Relaxed crystal structures

Mn4Fe3S7 (Pmmn), relaxed in PBEsol:
{"group": "Pmmn", "origin": 1, "cell": {"a": 25.015, "b": 3.608, "c": 5.234}, "sites": [["Fe", "2a", 0, 0, 0.0639], ["Fe", "4f", 0.1445, 0, 0.0368], ["Mn", "4f", 0.2842, 0, -0.0043], ["Mn", "4f", 0.4274, 0, -0.0594], ["S", "2b", 0, 0.5, 0.3], ["S", "4f", 0.0704, 0, 0.8177], ["S", "4f", 0.2095, 0, 0.7664], ["S", "4f", 0.3517, 0, 0.7273]]}

Mn4Fe3S7 (Pmmn), relaxed in r2SCAN:
{"group": "Pmmn", "origin": 1, "cell": {"a": 28.148, "b": 4.009, "c": 5.055}, "sites": [["Fe", "2a", 0, 0, 0.0194], ["Fe", "4f", 0.1417, 0, 0.0134], ["Mn", "4f", 0.2861, 0, -0.0102], ["Mn", "4f", 0.429, 0, -0.0161], ["S", "2b", 0, 0.5, 0.2626], ["S", "4f", 0.0706, 0, 0.7719], ["S", "4f", 0.2117, 0, 0.7592], ["S", "4f", 0.3574, 0, 0.7435]]}
